Relaxed surfaces of InClF2 (Cmcm)

Miller indices refer to the conventional cell with roughly a = 4.0 Å, b = 19.9 Å, c = 4.0 Å. A slab's termination, or an adsorbate's site, needn't be the most stable one. Unless it was free, the lattice is the bulk crystal's, which may come from another functional.

A (010) slab (4 Cl, 8 F and 4 In atoms), relaxed in r2SCAN+rVV10:
16
Lattice="4.0685 0 0 0 4.1278 0 0 0 31.7619" pbc="T T F"
Cl 0 1.032 7.157
In 0 1.032 9.443
F 2.034 1.032 9.879
F 0 3.096 10.14
F 0 1.032 11.705
F 2.034 3.096 11.967
In 0 3.096 12.402
Cl 0 3.096 14.689
Cl 2.034 1.032 17.073
In 2.034 1.032 19.36
F 0 1.032 19.795
F 2.034 3.096 20.057
F 2.034 1.032 21.622
F 0 3.096 21.883
In 2.034 3.096 22.318
Cl 2.034 3.096 24.605

A (010) slab (6 Cl, 12 F and 6 In atoms), relaxed in r2SCAN+rVV10 with the first 8 atoms held:
24
Lattice="4.0685 0 0 0 4.1278 0 0 0 41.6527" pbc="T T F"
Cl 2.034 1.032 17.061
In 2.034 1.032 19.347
F 0 1.032 19.783
F 2.034 3.096 20.044
F 2.034 1.032 21.609
F 0 3.096 21.869
In 2.034 3.096 22.306
Cl 2.034 3.096 24.592
Cl 0 1.032 7.157
In 0 1.032 9.443
F 2.034 1.032 9.879
F 0 3.096 10.14
F 0 1.032 11.705
F 2.034 3.096 11.967
In 0 3.096 12.402
Cl 0 3.096 14.689
Cl 0 1.032 26.964
In 0 1.032 29.251
F 2.034 1.032 29.685
F 0 3.096 29.948
F 0 1.032 31.513
F 2.034 3.096 31.774
In 0 3.096 32.209
Cl 0 3.096 34.496
